Relaxed structures: P4/nmm WO3(001) on R-3 SbI3(10-11)

4 cells of WO3(001) on 2 of SbI3(10-11), with [110] along [1-210]; the film is strained by −0.9% and −3.5% in the plane and +1.4% along its normal. The learned potential PET-MAD placed the film on the substrate, for up to three pairs of terminations. DFT then relaxed up to 6 Å on each side of the interface, with the rest of the substrate held and the rest of the film rigid, and the same atoms of each slab alone.

The interface (36 I, 144 O, 12 Sb and 48 W atoms), relaxed in r2SCAN+rVV10:
240
Lattice="7.4315 0 0 0 14.4773 0 0 0 57.6" pbc="T T F"
I 2.483 4.489 7.222
I 6.199 11.727 7.222
I 4.872 1.205 8.293
I 1.156 8.444 8.293
Sb 3.454 6.519 8.814
Sb 7.169 13.757 8.814
I 6.118 5.066 9.386
I 2.403 12.304 9.386
I 1.197 1.866 10.421
I 4.913 9.104 10.421
Sb 3.475 0.235 10.819
Sb 7.19 7.474 10.819
I 2.492 5.694 11.307
I 6.208 12.932 11.307
I 4.919 2.458 12.414
I 1.203 9.697 12.414
I 6.228 6.297 13.422
I 2.512 13.535 13.422
I 1.276 3.093 14.46
I 4.992 10.332 14.46
Sb 3.716 1.423 14.958
Sb 0 8.662 14.958
I 2.479 6.952 15.533
I 6.195 14.19 15.533
I 4.952 3.711 16.451
I 1.237 10.95 16.451
Sb 0 2.001 17.025
Sb 3.716 9.24 17.025
I 2.44 0.331 17.523
I 6.156 7.569 17.523
I 1.203 4.366 18.561
I 4.919 11.604 18.561
I 6.216 0.936 19.507
I 2.582 8.193 19.586
I 1.205 12.153 20.659
I 4.935 4.916 20.789
Sb 0.238 3.172 21.103
Sb 3.983 10.489 21.185
I 2.535 1.506 21.29
I 6.239 8.877 21.817
I 5.015 12.919 22.548
I 1.339 5.463 22.643
Sb 3.945 3.773 23.151
Sb 0.347 11.595 23.268
I 6.299 2.033 23.626
I 2.555 9.68 23.805
I 1.539 13.823 24.441
I 4.922 5.693 24.867
O 3.94 0.899 26.122
O 0.399 4.372 26.137
O 3.938 8.184 26.236
O 0.214 11.475 26.194
W 3.885 0.823 27.811
W 0.414 4.395 27.823
W 3.847 8.075 27.92
W 0.362 11.617 27.88
O 3.677 13.421 28.033
O 2.063 1.078 28.136
O 7.407 2.562 28.126
O 3.675 6.197 28.115
O 0.58 6.275 28.089
O 2.183 11.362 28.14
O 0.561 13.496 28.06
O 5.83 0.501 28.185
O 4.296 2.645 28.168
O 2.219 4.127 28.163
O 5.885 4.713 28.201
O 2.034 8.346 28.199
O 5.817 7.729 28.255
O 7.372 9.801 28.257
O 4.292 9.9 28.268
O 5.847 11.968 28.265
W 0.175 0.774 28.583
W 4.117 4.447 28.595
W 0.146 7.999 28.647
W 4.074 11.697 28.629
O 3.963 0.772 30.191
O 0.294 4.412 30.194
O 3.953 8.018 30.21
O 0.298 11.667 30.196
O 0.235 0.764 30.309
O 4.051 4.457 30.32
O 3.977 11.75 30.35
O 0.226 7.967 30.369
W 4.039 0.772 31.928
W 0.326 4.396 31.929
W 4.039 8.01 31.948
W 0.328 11.635 31.936
O 5.817 0.519 32.242
O 2.101 4.139 32.242
O 5.817 7.758 32.242
O 2.101 11.377 32.242
O 2.105 1.068 32.286
O 4.199 2.601 32.266
O 7.33 2.606 32.262
O 5.821 4.687 32.286
O 0.484 6.221 32.266
O 3.615 6.225 32.262
O 2.105 8.306 32.286
O 4.199 9.84 32.266
O 7.33 9.845 32.262
O 5.821 11.926 32.286
O 0.484 13.459 32.266
O 3.615 13.464 32.262
W 0.324 0.809 32.575
W 4.039 4.429 32.575
W 0.324 8.048 32.575
W 4.039 11.667 32.575
O 3.993 0.79 34.197
O 0.277 4.409 34.197
O 3.993 8.028 34.197
O 0.277 11.648 34.197
O 0.282 0.775 34.321
O 3.998 4.394 34.321
O 0.282 8.014 34.321
O 3.998 11.633 34.321
W 4.042 0.777 35.937
W 0.326 4.396 35.937
W 4.042 8.016 35.937
W 0.326 11.635 35.937
O 5.817 0.519 36.217
O 4.199 2.601 36.242
O 7.33 2.606 36.238
O 2.101 4.139 36.217
O 0.484 6.221 36.242
O 3.615 6.225 36.238
O 5.817 7.758 36.217
O 4.199 9.84 36.242
O 7.33 9.845 36.238
O 2.101 11.377 36.217
O 0.484 13.459 36.242
O 3.615 13.464 36.238
O 2.105 1.068 36.262
O 5.821 4.687 36.262
O 2.105 8.306 36.262
O 5.821 11.926 36.262
W 0.324 0.809 36.551
W 4.039 4.429 36.551
W 0.324 8.048 36.551
W 4.039 11.667 36.551
O 3.993 0.79 38.172
O 0.277 4.409 38.172
O 3.993 8.028 38.172
O 0.277 11.648 38.172
O 0.282 0.775 38.297
O 3.998 4.394 38.297
O 0.282 8.014 38.297
O 3.998 11.633 38.297
W 4.042 0.777 39.912
W 0.326 4.396 39.912
W 4.042 8.016 39.912
W 0.326 11.635 39.912
O 5.817 0.519 40.193
O 2.105 1.068 40.238
O 4.199 2.601 40.218
O 7.33 2.606 40.213
O 2.101 4.139 40.193
O 5.821 4.687 40.238
O 0.484 6.221 40.218
O 3.615 6.225 40.213
O 5.817 7.758 40.193
O 2.105 8.306 40.238
O 4.199 9.84 40.218
O 7.33 9.845 40.213
O 2.101 11.377 40.193
O 5.821 11.926 40.238
O 0.484 13.459 40.218
O 3.615 13.464 40.213
W 0.324 0.809 40.526
W 4.039 4.429 40.526
W 0.324 8.048 40.526
W 4.039 11.667 40.526
O 3.993 0.79 42.148
O 0.277 4.409 42.148
O 3.993 8.028 42.148
O 0.277 11.648 42.148
O 0.282 0.775 42.272
O 3.998 4.394 42.272
O 0.282 8.014 42.272
O 3.998 11.633 42.272
W 4.042 0.777 43.888
W 0.326 4.396 43.888
W 4.042 8.016 43.888
W 0.326 11.635 43.888
O 5.817 0.519 44.169
O 2.105 1.068 44.213
O 4.199 2.601 44.193
O 7.33 2.606 44.189
O 2.101 4.139 44.169
O 5.821 4.687 44.213
O 0.484 6.221 44.193
O 3.615 6.225 44.189
O 5.817 7.758 44.169
O 2.105 8.306 44.213
O 4.199 9.84 44.193
O 7.33 9.845 44.189
O 2.101 11.377 44.169
O 5.821 11.926 44.213
O 0.484 13.459 44.193
O 3.615 13.464 44.189
W 0.324 0.809 44.502
W 4.039 4.429 44.502
W 0.324 8.048 44.502
W 4.039 11.667 44.502
O 3.972 0.783 46.123
O 0.256 4.402 46.123
O 3.972 8.021 46.123
O 0.256 11.641 46.123
O 0.258 0.8 46.245
O 3.974 4.42 46.245
O 0.258 8.039 46.245
O 3.974 11.658 46.245
W 4.013 0.779 47.84
W 0.297 4.398 47.84
W 4.013 8.017 47.84
W 0.297 11.637 47.84
O 5.778 0.513 48.255
O 2.127 1.069 48.306
O 4.207 2.56 48.328
O 7.345 2.644 48.333
O 2.062 4.132 48.255
O 5.843 4.688 48.306
O 0.491 6.179 48.328
O 3.629 6.264 48.333
O 5.778 7.751 48.255
O 2.127 8.307 48.306
O 4.207 9.799 48.328
O 7.345 9.883 48.333
O 2.062 11.371 48.255
O 5.843 11.927 48.306
O 0.491 13.418 48.328
O 3.629 13.502 48.333
W 0.308 0.806 48.614
W 4.024 4.425 48.614
W 0.308 8.044 48.614
W 4.024 11.664 48.614
O 0.253 0.792 50.298
O 3.968 4.412 50.298
O 0.253 8.031 50.298
O 3.968 11.65 50.298

The strained slab of P4/nmm WO3(001) alone (144 O and 48 W atoms), relaxed in r2SCAN+rVV10:
192
Lattice="7.4315 0 0 0 14.4773 0 0 0 38.4" pbc="T T F"
O 3.922 0.794 7.18
O 0.32 4.407 7.179
O 3.92 8.033 7.181
O 0.322 11.646 7.179
W 3.859 0.792 8.864
W 0.38 4.387 8.862
W 3.858 8.031 8.864
W 0.381 11.626 8.862
O 7.391 2.551 9.142
O 3.674 6.158 9.14
O 7.393 9.79 9.143
O 3.675 13.397 9.14
O 5.82 0.49 9.244
O 2.046 1.069 9.18
O 4.279 2.627 9.166
O 2.192 4.111 9.177
O 5.85 4.691 9.242
O 0.563 6.258 9.162
O 5.819 7.726 9.245
O 2.045 8.309 9.178
O 4.277 9.866 9.167
O 2.193 11.348 9.176
O 5.851 11.931 9.244
O 0.565 13.498 9.162
W 0.154 0.77 9.643
W 4.085 4.412 9.642
W 0.153 8.009 9.643
W 4.086 11.651 9.642
O 3.949 0.774 11.224
O 0.28 4.39 11.221
O 3.95 8.013 11.224
O 0.279 11.629 11.221
O 0.222 0.79 11.366
O 4.017 4.414 11.365
O 0.221 8.028 11.366
O 4.019 11.653 11.365
W 4.031 0.761 12.961
W 0.318 4.38 12.959
W 4.031 8 12.961
W 0.318 11.619 12.959
O 5.808 0.507 13.268
O 2.097 1.055 13.313
O 4.191 2.588 13.293
O 7.322 2.593 13.289
O 2.093 4.126 13.268
O 5.812 4.674 13.313
O 0.475 6.208 13.293
O 3.606 6.212 13.289
O 5.808 7.745 13.268
O 2.097 8.293 13.313
O 4.191 9.827 13.293
O 7.322 9.832 13.289
O 2.093 11.365 13.268
O 5.812 11.913 13.313
O 0.475 13.446 13.293
O 3.606 13.451 13.289
W 0.315 0.797 13.602
W 4.031 4.416 13.602
W 0.315 8.035 13.602
W 4.031 11.655 13.602
O 3.985 0.777 15.223
O 0.269 4.396 15.223
O 3.985 8.016 15.223
O 0.269 11.635 15.223
O 0.274 0.762 15.348
O 3.989 4.382 15.348
O 0.274 8.001 15.348
O 3.989 11.62 15.348
W 4.033 0.764 16.963
W 0.317 4.384 16.963
W 4.033 8.003 16.963
W 0.317 11.622 16.963
O 5.808 0.507 17.244
O 2.093 4.126 17.244
O 5.808 7.745 17.244
O 2.093 11.365 17.244
O 2.097 1.055 17.289
O 4.191 2.588 17.269
O 7.322 2.593 17.264
O 5.812 4.674 17.289
O 0.475 6.208 17.269
O 3.606 6.212 17.264
O 2.097 8.293 17.289
O 4.191 9.827 17.269
O 7.322 9.832 17.264
O 5.812 11.913 17.289
O 0.475 13.446 17.269
O 3.606 13.451 17.264
W 0.315 0.797 17.578
W 4.031 4.416 17.578
W 0.315 8.035 17.578
W 4.031 11.655 17.578
O 3.985 0.777 19.199
O 0.269 4.396 19.199
O 3.985 8.016 19.199
O 0.269 11.635 19.199
O 0.274 0.762 19.323
O 3.989 4.382 19.323
O 0.274 8.001 19.323
O 3.989 11.62 19.323
W 4.033 0.764 20.939
W 0.317 4.384 20.939
W 4.033 8.003 20.939
W 0.317 11.622 20.939
O 5.808 0.507 21.22
O 4.191 2.588 21.244
O 7.322 2.593 21.24
O 2.093 4.126 21.22
O 0.475 6.208 21.244
O 3.606 6.212 21.24
O 5.808 7.745 21.22
O 4.191 9.827 21.244
O 7.322 9.832 21.24
O 2.093 11.365 21.22
O 0.475 13.446 21.244
O 3.606 13.451 21.24
O 2.097 1.055 21.264
O 5.812 4.674 21.264
O 2.097 8.293 21.264
O 5.812 11.913 21.264
W 0.315 0.797 21.553
W 4.031 4.416 21.553
W 0.315 8.035 21.553
W 4.031 11.655 21.553
O 3.985 0.777 23.175
O 0.269 4.396 23.175
O 3.985 8.016 23.175
O 0.269 11.635 23.175
O 0.274 0.762 23.299
O 3.989 4.382 23.299
O 0.274 8.001 23.299
O 3.989 11.62 23.299
W 4.033 0.764 24.915
W 0.317 4.384 24.915
W 4.033 8.003 24.915
W 0.317 11.622 24.915
O 5.808 0.507 25.195
O 2.097 1.055 25.24
O 4.191 2.588 25.22
O 7.322 2.593 25.216
O 2.093 4.126 25.195
O 5.812 4.674 25.24
O 0.475 6.208 25.22
O 3.606 6.212 25.216
O 5.808 7.745 25.195
O 2.097 8.293 25.24
O 4.191 9.827 25.22
O 7.322 9.832 25.216
O 2.093 11.365 25.195
O 5.812 11.913 25.24
O 0.475 13.446 25.22
O 3.606 13.451 25.216
W 0.315 0.797 25.529
W 4.031 4.416 25.529
W 0.315 8.035 25.529
W 4.031 11.655 25.529
O 3.963 0.77 27.149
O 0.248 4.389 27.149
O 3.963 8.008 27.149
O 0.248 11.628 27.149
O 0.249 0.788 27.272
O 3.965 4.407 27.272
O 0.249 8.026 27.272
O 3.965 11.646 27.272
W 4.004 0.766 28.867
W 0.289 4.385 28.867
W 4.004 8.004 28.867
W 0.289 11.624 28.867
O 5.77 0.5 29.282
O 2.119 1.056 29.333
O 2.054 4.119 29.282
O 5.835 4.675 29.333
O 5.77 7.738 29.282
O 2.119 8.295 29.333
O 2.054 11.358 29.282
O 5.835 11.914 29.333
O 4.199 2.547 29.354
O 7.336 2.632 29.36
O 0.483 6.166 29.354
O 3.621 6.251 29.36
O 4.199 9.786 29.354
O 7.336 9.87 29.36
O 0.483 13.405 29.354
O 3.621 13.49 29.36
W 0.299 0.793 29.64
W 4.015 4.412 29.64
W 0.299 8.031 29.64
W 4.015 11.651 29.64
O 0.244 0.78 31.325
O 3.96 4.399 31.325
O 0.244 8.018 31.325
O 3.96 11.638 31.325

The interface (36 I, 144 O, 12 Sb and 48 W atoms), relaxed in r2SCAN+rVV10:
240
Lattice="7.4315 0 0 0 14.4773 0 0 0 57.6" pbc="T T F"
I 1.231 0.634 6.63
I 4.947 7.873 6.63
I 5.016 1.2 8.698
I 1.3 8.438 8.698
Sb 3.906 7 9.021
Sb 0.19 14.238 9.021
I 6.288 5.059 9.723
I 2.572 12.298 9.723
I 1.198 1.8 10.644
I 4.914 9.038 10.644
Sb 0.161 7.197 11.29
Sb 3.877 14.436 11.29
I 2.444 5.616 11.829
I 6.16 12.854 11.829
I 4.919 2.458 12.805
I 1.203 9.697 12.805
I 6.228 6.297 13.813
I 2.512 13.535 13.813
I 1.276 3.093 14.851
I 4.992 10.332 14.851
Sb 3.716 1.423 15.349
Sb 0 8.662 15.349
I 2.479 6.952 15.924
I 6.195 14.19 15.924
I 4.952 3.711 16.841
I 1.237 10.95 16.841
Sb 0 2.001 17.416
Sb 3.716 9.24 17.416
I 2.44 0.331 17.914
I 6.156 7.569 17.914
I 1.203 4.366 18.952
I 4.919 11.604 18.952
I 6.222 0.992 19.89
I 2.55 8.155 19.975
I 1.299 12.143 20.831
I 5.056 5.182 21.104
Sb 7.31 3.624 21.458
Sb 3.638 10.595 21.452
I 2.614 1.509 21.822
I 6.321 8.928 22.268
I 5.044 12.894 22.795
I 1.326 5.457 23.112
Sb 7.407 11.141 23.61
I 2.415 9.387 23.969
I 5.953 2.353 24.332
Sb 3.128 2.562 24.339
I 2.564 0.159 25.695
I 5.972 10.655 25.989
O 2.637 3.683 26.773
O 6.417 7.356 26.778
O 2.524 11.077 26.793
O 6.462 14.462 26.764
W 6.494 0.077 28.453
W 2.527 3.692 28.482
W 6.49 7.318 28.465
W 2.508 10.932 28.48
O 2.963 9.076 28.643
O 6.058 1.941 28.652
O 0.734 3.389 28.747
O 6.689 5.431 28.694
O 2.332 5.564 28.729
O 0.862 0.403 28.777
O 2.982 1.893 28.792
O 4.523 6.986 28.823
O 0.868 7.61 28.759
O 0.723 10.612 28.806
O 6.686 12.713 28.817
O 2.321 12.788 28.837
O 4.529 14.265 28.809
O 4.49 4.024 28.855
O 6.039 9.112 28.852
O 4.47 11.231 28.851
W 2.763 0.079 29.201
W 6.248 3.701 29.208
W 2.768 7.316 29.207
W 6.242 10.938 29.202
O 6.386 0.106 30.793
O 2.626 3.709 30.789
O 6.4 7.271 30.797
O 2.639 10.896 30.795
O 2.707 0.104 30.925
O 6.34 3.677 30.929
O 2.699 7.353 30.929
O 6.319 10.945 30.929
W 6.314 0.058 32.53
W 2.595 3.676 32.532
W 6.315 7.294 32.534
W 2.597 10.912 32.534
O 0.822 3.421 32.834
O 4.537 7.04 32.834
O 0.822 10.66 32.834
O 4.537 14.279 32.834
O 0.818 0.35 32.879
O 3.024 1.888 32.854
O 6.155 1.883 32.858
O 4.533 3.969 32.879
O 2.439 5.503 32.858
O 6.74 5.507 32.854
O 0.818 7.589 32.879
O 3.024 9.127 32.854
O 6.155 9.122 32.858
O 4.533 11.208 32.879
O 2.439 12.741 32.858
O 6.74 12.746 32.854
W 2.599 0.092 33.167
W 6.315 3.711 33.167
W 2.599 7.33 33.167
W 6.315 10.95 33.167
O 6.361 0.072 34.789
O 2.645 3.691 34.789
O 6.361 7.311 34.789
O 2.645 10.93 34.789
O 2.641 0.057 34.913
O 6.356 3.677 34.913
O 2.641 7.296 34.913
O 6.356 10.915 34.913
W 6.313 0.059 36.529
W 2.597 3.679 36.529
W 6.313 7.298 36.529
W 2.597 10.917 36.529
O 3.024 1.888 36.83
O 6.155 1.883 36.834
O 0.822 3.421 36.809
O 2.439 5.503 36.834
O 6.74 5.507 36.83
O 4.537 7.04 36.809
O 3.024 9.127 36.83
O 6.155 9.122 36.834
O 0.822 10.66 36.809
O 2.439 12.741 36.834
O 6.74 12.746 36.83
O 4.537 14.279 36.809
O 0.818 0.35 36.854
O 4.533 3.969 36.854
O 0.818 7.589 36.854
O 4.533 11.208 36.854
W 2.599 0.092 37.143
W 6.315 3.711 37.143
W 2.599 7.33 37.143
W 6.315 10.95 37.143
O 6.361 0.072 38.764
O 2.645 3.691 38.764
O 6.361 7.311 38.764
O 2.645 10.93 38.764
O 2.641 0.057 38.889
O 6.356 3.677 38.889
O 2.641 7.296 38.889
O 6.356 10.915 38.889
W 6.313 0.059 40.505
W 2.597 3.679 40.505
W 6.313 7.298 40.505
W 2.597 10.917 40.505
O 0.818 0.35 40.83
O 3.024 1.888 40.806
O 6.155 1.883 40.81
O 0.822 3.421 40.785
O 4.533 3.969 40.83
O 2.439 5.503 40.81
O 6.74 5.507 40.806
O 4.537 7.04 40.785
O 0.818 7.589 40.83
O 3.024 9.127 40.806
O 6.155 9.122 40.81
O 0.822 10.66 40.785
O 4.533 11.208 40.83
O 2.439 12.741 40.81
O 6.74 12.746 40.806
O 4.537 14.279 40.785
W 2.599 0.092 41.119
W 6.315 3.711 41.119
W 2.599 7.33 41.119
W 6.315 10.95 41.119
O 6.361 0.072 42.74
O 2.645 3.691 42.74
O 6.361 7.311 42.74
O 2.645 10.93 42.74
O 2.641 0.057 42.864
O 6.356 3.677 42.864
O 2.641 7.296 42.864
O 6.356 10.915 42.864
W 6.313 0.059 44.48
W 2.597 3.679 44.48
W 6.313 7.298 44.48
W 2.597 10.917 44.48
O 0.818 0.35 44.805
O 3.024 1.888 44.781
O 6.155 1.883 44.785
O 0.822 3.421 44.761
O 4.533 3.969 44.805
O 2.439 5.503 44.785
O 6.74 5.507 44.781
O 4.537 7.04 44.761
O 0.818 7.589 44.805
O 3.024 9.127 44.781
O 6.155 9.122 44.785
O 0.822 10.66 44.761
O 4.533 11.208 44.805
O 2.439 12.741 44.785
O 6.74 12.746 44.781
O 4.537 14.279 44.761
W 2.599 0.092 45.094
W 6.315 3.711 45.094
W 2.599 7.33 45.094
W 6.315 10.95 45.094
O 6.382 0.065 46.715
O 2.667 3.684 46.715
O 6.382 7.303 46.715
O 2.667 10.923 46.715
O 2.665 0.083 46.838
O 6.381 3.702 46.838
O 2.665 7.321 46.838
O 6.381 10.941 46.838
W 6.341 0.061 48.432
W 2.626 3.68 48.432
W 6.341 7.3 48.432
W 2.626 10.919 48.432
O 0.86 3.414 48.847
O 4.576 7.034 48.847
O 0.86 10.653 48.847
O 4.576 14.272 48.847
O 0.795 0.351 48.899
O 6.147 1.842 48.92
O 3.009 1.927 48.925
O 4.511 3.97 48.899
O 2.431 5.461 48.92
O 6.725 5.546 48.925
O 0.795 7.59 48.899
O 6.147 9.081 48.92
O 3.009 9.165 48.925
O 4.511 11.209 48.899
O 2.431 12.7 48.92
O 6.725 12.785 48.925
W 2.615 0.088 49.206
W 6.33 3.707 49.206
W 2.615 7.327 49.206
W 6.33 10.946 49.206
O 2.67 0.075 50.89
O 6.386 3.694 50.89
O 2.67 7.313 50.89
O 6.386 10.933 50.89
